Relaxed point defects in AgAlSe2 (I-42d)

Each is one defect in a periodic cell, named by the atoms that it adds and removes. Nearby atoms may have rearranged, and its site needn't be the most stable one. Unless it was free, the lattice is the bulk crystal's, which may come from another functional.

Al in place of one Se atom (Ag12Al13Se23, charge +1), relaxed in r2SCAN:
48
Lattice="-9.0052 3.0017 -5.4639 -3.0017 9.0052 5.4639 3.0017 9.0052 -5.4639" pbc="T T T"
Ag -5.823 9.207 -8.333
Ag -6.148 15.109 -8.068
Al -3.164 11.798 -8.033
Se -7.502 7.518 -7.084
Se -7.371 13.167 -6.902
Se -4.446 10.489 -6.529
Al -6.214 6.196 -5.601
Ag -8.903 14.894 -5.562
Ag -8.966 9.047 -5.53
Al -5.968 11.91 -5.372
Al -0.013 12.038 -5.445
Ag -2.909 14.911 -5.445
Al -5.965 17.963 -5.43
Ag -2.818 8.759 -5.259
Al -7.449 4.463 -4.107
Se -4.824 7.462 -4.084
Se 1.258 7.494 -4.143
Se -1.253 10.542 -4.056
Se -4.739 13.505 -4.084
Se -7.292 16.471 -4.139
Se -7.361 10.522 -4.023
Ag -3.023 6 -2.757
Al -0.005 8.983 -2.764
Al -6.02 9.012 -2.734
Ag -3.033 12.027 -2.689
Ag -8.999 12.147 -2.679
Al -6.025 15.006 -2.722
Se -4.511 4.194 -1.429
Se -7.468 7.659 -1.354
Se -1.523 7.743 -1.402
Se -1.427 13.707 -1.37
Se -4.433 16.275 -1.439
Se -1.396 1.824 -1.322
Se -10.433 10.308 -1.344
Se -4.546 10.293 -1.346
Se -7.558 13.838 -1.297
Al -2.992 14.96 -0.06
Al -3.009 9.023 -0.02
Ag -6.118 11.994 -0.023
Se -1.696 4.563 1.321
Se -1.713 10.534 1.32
Se -4.334 13.504 1.281
Se -4.268 7.517 1.37
Se -7.748 10.469 1.43
Al -2.969 12.099 2.634
Al -2.979 6.041 2.742
Ag -5.896 9.096 2.784
Ag -3.11 8.928 5.295
